Relaxed point defects in PbZn7Al16O32 (P-43m)

Each is one defect in a periodic cell, named by the atoms that it adds and removes. Nearby atoms may have rearranged, and its site needn't be the most stable one. Unless it was free, the lattice is the bulk crystal's, which may come from another functional.

One interstitial Zn atom (Al32O64Pb2Zn15, charge +2), loosely relaxed in r2SCAN:
113
Lattice="8.1613 8.1613 0 8.1613 0 -8.1613 0 8.1613 -8.1613" pbc="T T T"
Pb 8.215 8.204 -16.286
Zn 11.059 10.785 -15.121
Zn 14.276 14.253 -14.278
Zn 9.357 10.819 -13.417
Al 9.233 7.067 -13.217
Al 7.062 9.124 -13.181
Al 13.301 11.204 -13.243
O 11.315 11.326 -13.194
O 13.15 13.1 -13.153
Al 11.271 13.281 -13.231
O 7.26 7.213 -13.148
O 9.015 8.99 -13.114
Zn 4.108 8.133 -12.232
O 13.142 11.295 -11.364
O 11.35 13.1 -11.353
Al 7.111 7.043 -11.269
O 9.061 7.216 -11.316
O 7.256 9 -11.303
O 5.189 6.94 -11.156
Al 9.2 9.119 -11.228
O 9.32 11.119 -11.244
Al 11.264 11.206 -11.202
Al 13.268 13.206 -11.236
O 7.01 5.116 -11.145
O 11.129 9.312 -11.137
Zn 10.234 6.103 -10.205
Zn 6.134 10.193 -10.215
Zn 14.293 10.189 -10.215
Zn 10.224 14.257 -10.226
O 6.9 6.827 -9.44
O 9.423 9.456 -9.437
Al 9.222 3.095 -9.276
O 5.197 5.112 -9.332
Al 3.162 9.124 -9.282
O 11.124 11.143 -9.334
Al 7.116 5.009 -9.227
Al 5.074 7.041 -9.233
Al 13.238 7.171 -9.219
Al 11.27 9.218 -9.202
Al 9.208 11.278 -9.205
Al 7.136 13.269 -9.195
O 9.08 4.964 -9.053
O 3.197 7.212 -9.083
O 5.043 8.999 -9.091
O 7.265 11.351 -9.077
O 9.065 13.154 -9.076
O 7.305 3.121 -9.035
O 11.332 7.271 -9.045
O 13.156 9.088 -9.042
Pb 8.169 8.132 -8.179
Zn 12.242 12.213 -8.156
O 7.288 4.958 -7.262
O 5.027 7.209 -7.283
O 13.16 7.268 -7.252
O 3.234 8.98 -7.334
O 11.329 9.062 -7.254
O 9.065 11.324 -7.274
O 7.267 13.15 -7.273
O 9.13 3.163 -7.215
Al 7.063 3.093 -7.119
Al 9.204 5.08 -7.134
Al 3.127 7.062 -7.11
Al 11.287 7.122 -7.106
Al 5.12 9.113 -7.147
Al 13.209 9.215 -7.088
Al 7.134 11.271 -7.134
Al 9.237 13.197 -7.104
O 5.19 2.984 -6.967
O 11.155 5.129 -7.002
O 3 5.152 -6.998
O 5.108 11.111 -7.025
O 1.289 6.856 -6.892
O 9.46 6.87 -6.868
O 6.911 9.442 -6.923
O 6.877 1.269 -6.849
Zn 6.135 6.095 -6.109
Zn 10.226 10.227 -6.107
O 7.095 2.976 -5.159
O 9.336 5.114 -5.184
O 1.182 5.156 -5.182
O 2.997 6.978 -5.185
O 11.158 6.983 -5.177
O 5.206 9.307 -5.216
O 7.01 11.138 -5.218
O 5.186 1.168 -5.149
Al 5.101 3.073 -5.061
Al 3.09 5.077 -5.089
Al 7.137 9.212 -5.074
O 3.208 3.179 -4.97
O 5.012 4.978 -4.969
Al 9.23 7.122 -5.047
O 7.29 7.264 -5.001
O 9.081 9.059 -5.006
Zn 4.071 8.178 -4.111
Zn 8.186 12.22 -4.102
Zn 8.065 4.236 -3.972
O 5.016 3.203 -3.159
O 3.205 4.979 -3.165
O 9.081 7.266 -3.176
O 7.299 9.083 -3.185
Al 3.113 3.073 -3.076
Al 5.09 5.141 -3.081
Al 7.112 7.172 -3.095
Al 9.251 9.217 -3.129
O 3.028 1.168 -2.995
O 1.208 2.984 -2.989
O 5.19 7.057 -2.981
O 6.977 5.27 -2.938
O 1.331 1.27 -1.301
O 5.229 5.267 -1.189
O 6.921 6.96 -1.248
O 3.018 2.972 -1.087
Zn 4.195 4.221 -0.098

One interstitial Zn atom (Al32O64Pb2Zn15, charge +1, atomic moments summing to 0.8 μB), loosely relaxed in r2SCAN:
113
Lattice="8.1613 8.1613 0 8.1613 0 -8.1613 0 8.1613 -8.1613" pbc="T T T"
Pb 8.216 8.205 -16.288
Zn 11.021 10.756 -15.085
Zn 14.276 14.255 -14.28
Zn 9.408 10.764 -13.469
Al 9.23 7.066 -13.21
Al 7.061 9.133 -13.182
Al 13.307 11.215 -13.228
Al 11.273 13.278 -13.227
O 7.253 7.212 -13.144
O 8.998 8.958 -13.093
O 11.393 11.356 -13.109
O 13.164 13.122 -13.142
Zn 4.104 8.132 -12.235
Al 7.11 7.051 -11.267
O 9.058 7.213 -11.308
O 7.251 9.004 -11.297
O 13.166 11.313 -11.336
O 11.358 13.123 -11.334
O 7.011 5.131 -11.151
O 5.189 6.955 -11.152
Al 9.203 9.124 -11.221
O 9.322 11.12 -11.194
Al 11.275 11.217 -11.195
Al 13.27 13.219 -11.231
O 11.137 9.31 -11.128
Zn 10.238 6.105 -10.205
Zn 6.13 10.201 -10.215
Zn 14.292 10.183 -10.216
Zn 10.219 14.26 -10.224
O 6.895 6.837 -9.443
O 9.435 9.442 -9.424
Al 9.209 3.103 -9.273
O 5.191 5.131 -9.329
Al 3.158 9.134 -9.281
O 11.136 11.138 -9.324
Al 7.11 5.021 -9.231
Al 5.073 7.051 -9.231
Al 13.238 7.153 -9.22
Al 11.276 9.213 -9.202
Al 9.214 11.271 -9.211
Al 7.135 13.253 -9.201
O 7.27 3.142 -9.072
O 9.068 4.986 -9.074
O 3.196 7.213 -9.088
O 11.341 7.27 -9.05
O 5.044 9.005 -9.091
O 7.27 11.343 -9.07
O 9.067 13.152 -9.069
O 13.16 9.074 -9.046
Pb 8.162 8.128 -8.186
Zn 12.251 12.219 -8.158
O 9.028 3.185 -7.314
O 7.267 4.983 -7.273
O 5.034 7.211 -7.282
O 13.165 7.268 -7.259
O 3.249 8.956 -7.344
O 11.334 9.059 -7.257
O 9.067 11.321 -7.273
O 7.273 13.15 -7.272
Al 7.07 3.1 -7.132
Al 9.201 5.079 -7.14
Al 3.13 7.064 -7.112
Al 11.286 7.119 -7.107
Al 5.121 9.123 -7.139
Al 13.213 9.211 -7.094
Al 7.129 11.268 -7.126
Al 9.235 13.197 -7.106
O 5.188 2.977 -6.978
O 3.001 5.154 -6.999
O 11.158 5.17 -7.002
O 5.149 11.116 -7.019
O 6.876 1.266 -6.856
O 1.289 6.856 -6.888
O 9.452 6.886 -6.882
O 6.919 9.436 -6.907
Zn 6.135 6.097 -6.104
Zn 10.228 10.222 -6.109
O 5.18 1.16 -5.158
O 7.046 2.971 -5.158
O 1.183 5.157 -5.182
O 9.335 5.167 -5.181
O 2.998 6.976 -5.183
O 11.159 6.992 -5.179
O 5.212 9.308 -5.205
O 7.018 11.137 -5.204
Al 5.103 3.07 -5.069
Al 3.092 5.077 -5.089
Al 9.23 7.118 -5.05
Al 7.137 9.21 -5.066
O 3.207 3.177 -4.972
O 5.007 4.978 -4.971
O 7.286 7.267 -4.998
O 9.081 9.057 -5.004
Zn 4.071 8.18 -4.109
Zn 8.185 12.225 -4.095
Zn 8.093 4.198 -4.005
O 5.01 3.198 -3.167
O 3.206 4.979 -3.172
O 9.077 7.269 -3.173
O 7.296 9.07 -3.182
Al 3.108 3.072 -3.076
Al 5.096 5.127 -3.079
Al 7.116 7.153 -3.098
Al 9.247 9.213 -3.127
O 3.02 1.162 -3
O 1.2 2.979 -2.994
O 6.99 5.244 -2.952
O 5.192 7.043 -2.984
O 1.324 1.271 -1.304
O 6.92 6.941 -1.253
O 5.222 5.241 -1.183
O 3.021 2.971 -1.132
Zn 4.168 4.194 -0.078

One interstitial Al atom (Al33O64Pb2Zn14, charge +3), loosely relaxed in r2SCAN:
113
Lattice="8.1613 8.1613 0 8.1613 0 -8.1613 0 8.1613 -8.1613" pbc="T T T"
Pb 8.213 8.209 -16.316
Al 11.213 11.168 -15.377
Zn 14.261 14.252 -14.268
Zn 9.889 10.082 -13.84
O 11.293 11.29 -13.309
Al 9.149 6.997 -13.158
Al 6.999 9.13 -13.155
Al 13.276 11.222 -13.227
Al 11.228 13.269 -13.225
O 7.185 7.178 -13.095
O 13.107 13.1 -13.146
O 8.891 8.877 -13.034
Zn 16.296 12.234 -12.23
Zn 12.237 16.292 -12.229
O 13.084 11.292 -11.364
O 11.297 13.077 -11.362
O 8.994 7.179 -11.261
O 7.187 8.987 -11.262
Al 7.047 7.041 -11.223
Al 9.129 9.116 -11.182
O 11.084 9.289 -11.164
O 9.297 11.074 -11.177
Al 11.197 11.187 -11.198
Al 13.211 13.206 -11.21
O 6.949 5.107 -11.1
O 5.112 6.943 -11.102
Zn 10.216 6.084 -10.199
Zn 6.088 10.21 -10.198
Zn 14.29 10.202 -10.239
Zn 10.207 14.286 -10.237
O 6.845 6.839 -9.389
O 9.397 9.394 -9.392
Al 9.185 3.118 -9.281
O 5.142 5.135 -9.296
Al 13.292 7.212 -9.311
Al 3.123 9.175 -9.275
O 11.113 11.11 -9.327
Al 7.217 13.286 -9.308
Al 7.074 5.01 -9.193
Al 5.013 7.068 -9.192
Al 11.261 9.199 -9.23
Al 9.202 11.256 -9.23
O 11.375 7.245 -9.088
O 13.164 9.083 -9.078
O 7.254 11.369 -9.093
O 9.088 13.158 -9.081
O 7.293 3.112 -9
O 9.046 4.96 -9.034
O 3.116 7.287 -9
O 4.968 9.039 -9.036
Pb 8.124 8.125 -8.126
Zn 12.201 12.204 -8.143
O 13.175 7.233 -7.312
O 11.341 9.062 -7.293
O 9.064 11.338 -7.294
O 7.24 13.171 -7.315
O 9.292 3.114 -7.217
O 7.291 4.926 -7.232
Al 11.316 7.181 -7.152
O 4.931 7.285 -7.232
O 3.116 9.285 -7.22
Al 7.175 11.312 -7.157
Al 7.021 3.066 -7.081
Al 9.184 5.054 -7.115
Al 3.066 7.036 -7.073
Al 5.058 9.174 -7.113
Al 13.21 9.207 -7.113
Al 9.213 13.207 -7.113
O 5.16 2.957 -6.992
O 11.17 4.93 -7.036
O 2.962 5.161 -6.993
O 9.541 6.834 -6.951
O 6.84 9.534 -6.953
O 4.948 11.174 -7.045
O 6.869 1.231 -6.851
O 1.233 6.866 -6.852
Zn 6.131 6.127 -6.124
Zn 10.247 10.248 -6.149
O 5.138 1.146 -5.172
O 7.012 2.937 -5.175
O 1.152 5.133 -5.172
O 9.346 5.179 -5.216
O 2.945 6.998 -5.171
O 11.194 6.97 -5.245
O 5.188 9.342 -5.216
O 6.976 11.189 -5.246
Al 5.089 3.065 -5.085
Al 3.072 5.084 -5.088
Al 9.258 7.13 -5.103
O 7.319 7.313 -5.081
O 9.097 9.091 -5.056
Al 7.135 9.254 -5.105
O 3.199 3.193 -4.988
O 4.997 4.989 -5.025
Zn 8.172 4.074 -4.107
Zn 4.071 8.175 -4.114
O 5.009 3.222 -3.177
O 3.228 5.002 -3.174
Al 5.16 5.156 -3.178
Al 7.173 7.17 -3.178
O 9.126 7.312 -3.228
O 7.318 9.123 -3.228
Al 9.259 9.252 -3.166
Al 3.122 3.115 -3.109
O 7.08 5.254 -3.066
O 5.256 7.077 -3.066
O 3.04 1.222 -2.979
O 1.227 3.033 -2.981
O 1.325 1.321 -1.326
O 5.343 5.332 -1.337
O 6.993 6.988 -1.333
O 3.041 3.039 -0.949
Zn 4.42 4.463 -0.136

One interstitial Al atom (Al33O64Pb2Zn14, charge +2, atomic moments summing to 0.8 μB), loosely relaxed in r2SCAN:
113
Lattice="8.1613 8.1613 0 8.1613 0 -8.1613 0 8.1613 -8.1613" pbc="T T T"
Pb 8.225 8.227 -16.303
Al 11.151 10.981 -15.175
Zn 14.265 14.25 -14.276
Zn 9.316 10.688 -13.492
O 11.332 11.273 -13.292
Al 9.19 7.055 -13.197
Al 7.01 9.122 -13.168
Al 13.285 11.207 -13.235
Al 11.247 13.272 -13.244
O 7.204 7.193 -13.119
O 8.962 8.903 -13.075
O 13.128 13.096 -13.149
Zn 12.226 8.186 -12.274
Zn 12.246 16.28 -12.233
O 13.105 11.288 -11.365
O 11.322 13.077 -11.371
O 9.02 7.191 -11.287
O 7.211 8.99 -11.281
Al 7.077 7.04 -11.248
Al 9.163 9.112 -11.199
Al 11.215 11.184 -11.193
Al 13.236 13.203 -11.225
O 6.977 5.103 -11.13
O 5.145 6.935 -11.126
O 11.107 9.29 -11.136
O 9.312 11.096 -11.093
Zn 10.219 6.099 -10.209
Zn 6.11 10.214 -10.22
Zn 14.297 10.19 -10.233
Zn 10.209 14.277 -10.242
O 6.879 6.83 -9.42
O 9.409 9.379 -9.382
Al 9.21 3.094 -9.272
O 5.171 5.129 -9.314
Al 13.288 7.188 -9.28
Al 3.14 9.16 -9.275
O 11.13 11.108 -9.312
Al 7.191 13.281 -9.266
Al 7.104 5.006 -9.217
Al 5.047 7.061 -9.214
Al 11.271 9.196 -9.223
Al 9.214 11.253 -9.208
O 9.058 4.962 -9.071
O 11.379 7.243 -9.08
O 5.009 9.017 -9.078
O 13.169 9.074 -9.072
O 7.255 11.363 -9.073
O 9.084 13.161 -9.074
O 7.291 3.113 -9.011
O 3.156 7.262 -9.041
Zn 12.199 12.237 -8.161
Pb 8.122 8.115 -8.134
O 9.324 3.118 -7.332
O 13.176 7.244 -7.3
O 4.972 7.262 -7.254
O 11.341 9.057 -7.289
O 3.173 9.178 -7.282
O 9.078 11.348 -7.283
O 7.254 13.162 -7.299
O 7.305 4.921 -7.247
Al 11.321 7.168 -7.153
Al 7.188 11.304 -7.151
Al 6.978 3.083 -7.091
Al 9.219 5.054 -7.141
Al 3.084 7.097 -7.086
Al 5.085 9.155 -7.142
Al 13.207 9.205 -7.111
Al 9.232 13.23 -7.12
O 5.125 2.963 -7.005
O 11.159 4.912 -7.022
O 2.978 5.184 -7.001
O 9.542 6.854 -6.98
O 6.862 9.527 -6.955
O 4.91 11.115 -7.038
O 6.858 1.254 -6.855
O 1.256 6.882 -6.882
Zn 10.25 10.238 -6.151
Zn 6.146 6.109 -6.126
O 11.21 6.982 -5.255
O 5.128 1.136 -5.177
O 6.901 2.955 -5.165
O 1.164 5.161 -5.187
O 9.362 5.262 -5.212
O 2.97 7 -5.18
O 5.209 9.319 -5.215
O 6.986 11.182 -5.248
Al 5.05 3.061 -5.082
Al 3.077 5.104 -5.097
Al 9.262 7.139 -5.114
O 7.314 7.304 -5.065
O 9.097 9.088 -5.051
Al 7.131 9.237 -5.107
O 3.179 3.201 -4.985
O 4.986 4.994 -5.01
Zn 8.141 4.143 -4.087
Zn 8.17 12.234 -4.102
O 4.986 3.218 -3.166
O 3.218 4.994 -3.17
Al 7.161 7.168 -3.156
O 9.12 7.304 -3.229
O 7.313 9.108 -3.228
Al 9.258 9.231 -3.155
Al 3.107 3.096 -3.102
Al 5.137 5.154 -3.148
O 3.038 1.199 -2.996
O 1.218 3.014 -2.987
O 7.047 5.254 -3.028
O 5.238 7.068 -3.04
O 1.322 1.279 -1.334
O 5.305 5.302 -1.274
O 6.98 6.976 -1.311
O 3.037 2.974 -0.994
Zn 4.267 4.301 -0.222

One interstitial Pb atom (Al32O64Pb3Zn14, charge +2), loosely relaxed in r2SCAN:
113
Lattice="8.1613 8.1613 0 8.1613 0 -8.1613 0 8.1613 -8.1613" pbc="T T T"
Pb 8.22 8.234 -16.272
Pb 10.944 10.642 -15.113
Zn 14.276 14.276 -14.297
Al 9.258 7.084 -13.263
Zn 9.248 10.95 -13.313
O 7.29 7.242 -13.195
O 9.045 9.045 -13.153
Al 7.056 9.149 -13.209
Al 13.324 11.219 -13.236
O 13.162 13.116 -13.17
Al 11.271 13.304 -13.207
O 11.338 11.395 -13.008
Zn 12.219 8.181 -12.278
Zn 12.278 16.283 -12.266
O 9.087 7.235 -11.361
O 13.18 11.314 -11.355
Al 7.138 7.058 -11.316
O 7.273 9.017 -11.339
O 11.379 13.148 -11.328
Al 13.291 13.221 -11.265
O 7.032 5.137 -11.187
O 5.228 6.95 -11.209
Al 9.214 9.133 -11.249
O 9.29 11.157 -11.225
Al 11.287 11.241 -11.171
O 11.132 9.329 -11.14
Zn 10.181 14.235 -10.259
Zn 10.23 6.114 -10.214
Zn 6.137 10.202 -10.245
Zn 14.278 10.188 -10.213
O 6.931 6.839 -9.497
O 9.415 9.469 -9.457
Al 9.18 3.122 -9.371
O 5.222 5.109 -9.377
Al 3.193 9.003 -9.386
Al 7.113 5.029 -9.258
Al 5.112 7.008 -9.288
O 11.114 11.155 -9.331
O 3.243 7.12 -9.193
Al 13.22 7.191 -9.207
Al 11.252 9.226 -9.207
Al 9.185 11.282 -9.223
Al 7.118 13.287 -9.178
O 7.285 3.145 -9.097
O 9.072 4.966 -9.067
O 5.069 8.971 -9.141
O 7.251 11.358 -9.092
O 9.043 13.154 -9.083
O 11.311 7.284 -9.046
O 13.133 9.1 -9.039
Pb 8.188 8.121 -8.219
Zn 12.261 12.228 -8.201
O 3.342 8.696 -7.452
O 7.21 5.033 -7.317
O 5.1 7.117 -7.348
O 11.308 9.069 -7.258
O 9.047 11.32 -7.287
O 7.265 13.155 -7.274
Al 3.17 6.931 -7.169
O 13.135 7.285 -7.249
Al 5.193 9.001 -7.192
Al 7.003 3.133 -7.146
O 8.828 3.255 -7.147
Al 9.125 5.111 -7.133
Al 11.256 7.127 -7.104
Al 13.187 9.227 -7.088
O 5.201 11.143 -7.053
Al 7.12 11.26 -7.15
Al 9.218 13.187 -7.117
O 5.159 3.002 -6.974
O 2.996 5.098 -7.011
O 11.131 5.187 -6.995
O 6.845 1.292 -6.867
O 1.309 6.835 -6.941
O 9.416 6.888 -6.856
O 6.942 9.405 -6.931
Zn 6.142 6.093 -6.074
Zn 10.213 10.237 -6.115
O 5.179 9.304 -5.262
O 5.175 1.179 -5.159
O 9.303 5.135 -5.159
O 1.182 5.163 -5.205
O 3.016 6.966 -5.222
O 11.129 6.995 -5.172
O 7.02 11.118 -5.222
O 7.034 3 -5.129
Al 5.091 3.083 -5.058
Al 3.082 5.073 -5.091
Al 7.137 9.211 -5.079
O 3.199 3.181 -4.973
O 5.001 4.989 -4.957
Al 9.208 7.133 -5.04
O 7.27 7.274 -4.979
O 9.071 9.061 -5.012
Zn 8.177 12.232 -4.138
Zn 7.994 4.288 -3.946
O 5.007 3.219 -3.164
O 3.189 4.994 -3.184
O 9.057 7.282 -3.169
O 7.288 9.094 -3.185
Al 3.111 3.077 -3.092
Al 5.062 5.163 -3.07
Al 7.091 7.202 -3.074
Al 9.242 9.217 -3.145
O 3.018 1.148 -3.04
O 1.188 2.972 -3.041
O 5.174 7.084 -2.967
O 6.943 5.315 -2.907
O 1.365 1.285 -1.299
O 3.022 3.03 -1.202
O 5.214 5.297 -1.181
O 6.915 6.997 -1.217
Zn 4.181 4.252 -0.093

One interstitial Pb atom (Al32O64Pb3Zn14, charge +1, atomic moments summing to 0.8 μB), loosely relaxed in r2SCAN:
113
Lattice="8.1613 8.1613 0 8.1613 0 -8.1613 0 8.1613 -8.1613" pbc="T T T"
Pb 8.218 8.206 -16.28
Pb 10.827 10.659 -14.927
Zn 14.282 14.266 -14.328
Zn 9.085 10.78 -13.269
Al 9.239 7.041 -13.239
O 7.248 7.197 -13.173
Al 7.027 9.081 -13.209
Al 13.359 11.259 -13.219
Al 11.297 13.316 -13.217
O 8.978 8.896 -13.094
O 13.205 13.175 -13.149
O 11.514 11.462 -12.98
Zn 12.265 16.292 -12.252
Al 7.117 7.055 -11.295
O 9.066 7.196 -11.328
O 7.255 9.008 -11.327
O 13.216 11.347 -11.316
O 11.377 13.176 -11.321
O 7.019 5.162 -11.178
O 5.208 6.98 -11.181
Al 9.218 9.082 -11.228
O 11.14 9.319 -11.153
O 9.31 11.151 -11.222
Al 11.309 11.249 -11.19
Al 13.284 13.248 -11.248
Zn 10.243 6.106 -10.214
Zn 6.134 10.204 -10.239
Zn 14.28 10.168 -10.228
Zn 10.203 14.266 -10.242
O 6.9 6.863 -9.478
O 9.435 9.457 -9.456
O 5.195 5.156 -9.359
Al 9.163 3.138 -9.334
Al 7.095 5.052 -9.266
Al 5.085 7.055 -9.265
Al 3.169 9.107 -9.337
O 11.132 11.149 -9.341
O 7.207 3.183 -9.151
O 3.221 7.179 -9.161
Al 13.22 7.153 -9.208
Al 11.27 9.221 -9.22
Al 9.203 11.276 -9.239
Al 7.113 13.257 -9.181
O 9.038 5.031 -9.124
O 11.324 7.284 -9.058
O 5.055 9.013 -9.119
O 13.145 9.08 -9.051
O 7.274 11.342 -9.092
O 9.057 13.15 -9.091
Pb 8.172 8.135 -8.219
Zn 12.262 12.233 -8.205
O 8.834 3.289 -7.45
O 3.318 8.753 -7.42
O 7.212 5.044 -7.31
O 5.081 7.17 -7.326
O 13.147 7.287 -7.263
O 11.323 9.073 -7.269
O 9.071 11.316 -7.294
O 7.291 13.147 -7.279
Al 7.021 3.139 -7.202
Al 9.145 5.125 -7.182
Al 3.161 6.975 -7.155
Al 5.166 9.088 -7.171
Al 11.265 7.127 -7.115
Al 13.2 9.224 -7.109
Al 7.144 11.253 -7.134
Al 9.233 13.186 -7.127
O 5.17 2.997 -6.989
O 3.007 5.117 -7.015
O 11.139 5.219 -7.01
O 5.275 11.152 -7.023
O 6.862 1.29 -6.872
O 1.305 6.831 -6.923
O 9.422 6.914 -6.886
O 6.951 9.4 -6.909
Zn 6.125 6.109 -6.09
Zn 10.219 10.223 -6.113
O 5.175 1.171 -5.172
O 7.06 3.005 -5.161
O 1.189 5.144 -5.205
O 9.326 5.182 -5.193
O 3.011 6.958 -5.206
O 11.14 7.016 -5.186
O 5.198 9.315 -5.23
O 7.052 11.116 -5.199
Al 5.106 3.08 -5.075
Al 3.094 5.07 -5.097
Al 9.217 7.13 -5.057
Al 7.135 9.204 -5.071
O 3.207 3.176 -4.987
O 5.008 4.979 -4.966
O 7.272 7.262 -4.982
O 9.075 9.053 -5.009
Zn 4.074 8.171 -4.124
Zn 8.174 12.243 -4.111
Zn 8.085 4.343 -3.976
O 5.01 3.199 -3.185
O 3.194 4.983 -3.195
O 9.055 7.267 -3.175
O 7.284 9.066 -3.185
Al 3.094 3.068 -3.102
Al 5.066 5.129 -3.063
Al 7.094 7.174 -3.081
Al 9.234 9.213 -3.136
O 3.002 1.146 -3.036
O 1.171 2.969 -3.036
O 5.175 7.05 -2.969
O 6.949 5.273 -2.916
O 1.318 1.277 -1.306
O 3.002 2.998 -1.251
O 5.195 5.24 -1.159
O 6.908 6.959 -1.227
Zn 4.145 4.128 -0.065

O in place of one Zn atom (Al32O65Pb2Zn13, charge -2), loosely relaxed in r2SCAN:
112
Lattice="8.1613 8.1613 0 8.1613 0 -8.1613 0 8.1613 -8.1613" pbc="T T T"
Zn 12.221 12.217 -16.301
Pb 8.237 8.237 -16.201
Zn 14.308 14.304 -14.279
O 8.74 9.456 -13.899
Al 7.041 9.271 -13.308
Al 13.208 11.241 -13.263
Al 11.23 13.198 -13.265
Al 9.311 7.027 -13.177
O 7.341 7.301 -13.187
O 13.176 13.182 -13.163
O 11.396 11.388 -13.104
O 9.663 8.833 -12.976
Zn 12.217 8.188 -12.269
Zn 8.181 12.186 -12.285
O 7.356 9.102 -11.428
Al 7.141 7.125 -11.315
O 9.066 7.216 -11.281
Al 11.258 11.237 -11.285
O 13.178 11.372 -11.337
O 11.362 13.175 -11.339
Al 13.263 13.275 -11.27
O 7.01 5.212 -11.187
O 5.213 7.037 -11.196
Al 9.287 9.206 -11.23
O 11.216 9.322 -11.061
O 9.34 11.126 -11.144
Zn 6.154 10.208 -10.254
Zn 10.249 6.1 -10.197
Zn 14.263 10.216 -10.22
Zn 10.22 14.276 -10.224
O 6.896 6.925 -9.488
O 5.195 5.221 -9.37
O 9.444 9.437 -9.411
Al 7.116 5.084 -9.256
Al 5.063 7.133 -9.251
O 11.14 11.161 -9.335
Al 9.206 3.127 -9.182
Al 13.233 7.116 -9.209
Al 3.11 9.22 -9.165
Al 11.284 9.227 -9.209
Al 9.232 11.282 -9.228
Al 7.124 13.231 -9.213
O 7.218 3.215 -9.126
O 9.045 5.041 -9.107
O 3.191 7.242 -9.101
O 5.036 9.064 -9.113
O 13.145 9.065 -9.063
O 7.283 11.33 -9.069
O 9.072 13.16 -9.061
O 11.341 7.263 -9.044
Pb 8.152 8.148 -8.154
Zn 12.257 12.284 -8.228
O 8.968 3.256 -7.369
O 7.225 5.058 -7.312
O 5.043 7.248 -7.3
O 13.154 7.279 -7.26
O 3.226 8.993 -7.329
O 11.305 9.062 -7.268
O 9.066 11.326 -7.266
O 7.289 13.161 -7.264
Al 7.115 3.158 -7.153
Al 9.211 5.022 -7.118
Al 3.148 7.14 -7.105
Al 11.274 7.089 -7.104
Al 5.017 9.225 -7.111
Al 13.162 9.26 -7.141
Al 7.107 11.276 -7.108
Al 9.251 13.208 -7.111
O 6.76 1.345 -6.998
O 5.107 3.028 -7.013
O 3.002 5.154 -7.014
O 11.145 5.193 -7.011
O 5.206 11.152 -7.012
O 9.434 6.877 -6.887
O 6.881 9.44 -6.888
O 1.33 6.851 -6.848
Zn 6.103 6.112 -6.108
Zn 10.205 10.217 -6.102
O 5.15 1.171 -5.199
O 6.919 3.051 -5.222
O 1.191 5.134 -5.166
O 9.313 5.188 -5.18
O 3.089 6.897 -5.174
O 11.134 6.995 -5.186
O 5.196 9.324 -5.179
O 7 11.143 -5.187
Al 5.075 3.095 -5.114
Al 3.11 5.059 -5.102
Al 9.214 7.091 -5.05
O 3.183 3.171 -4.97
O 4.994 4.976 -4.967
O 7.264 7.266 -4.991
O 9.057 9.059 -4.995
Al 7.095 9.219 -5.05
Zn 12.211 8.165 -4.088
Zn 8.155 12.218 -4.068
O 4.991 3.175 -3.187
O 3.203 4.965 -3.172
O 9.059 7.269 -3.168
O 7.266 9.06 -3.167
Al 3.08 3.066 -3.055
Al 5.106 5.089 -3.064
Al 7.114 7.112 -3.095
Al 9.215 9.219 -3.098
O 2.976 1.164 -2.978
O 1.169 2.98 -2.98
O 7.021 5.174 -2.98
O 5.188 7.005 -2.977
O 1.267 1.283 -1.279
O 6.908 6.905 -1.259
O 2.986 2.987 -1.173
O 5.193 5.178 -1.148
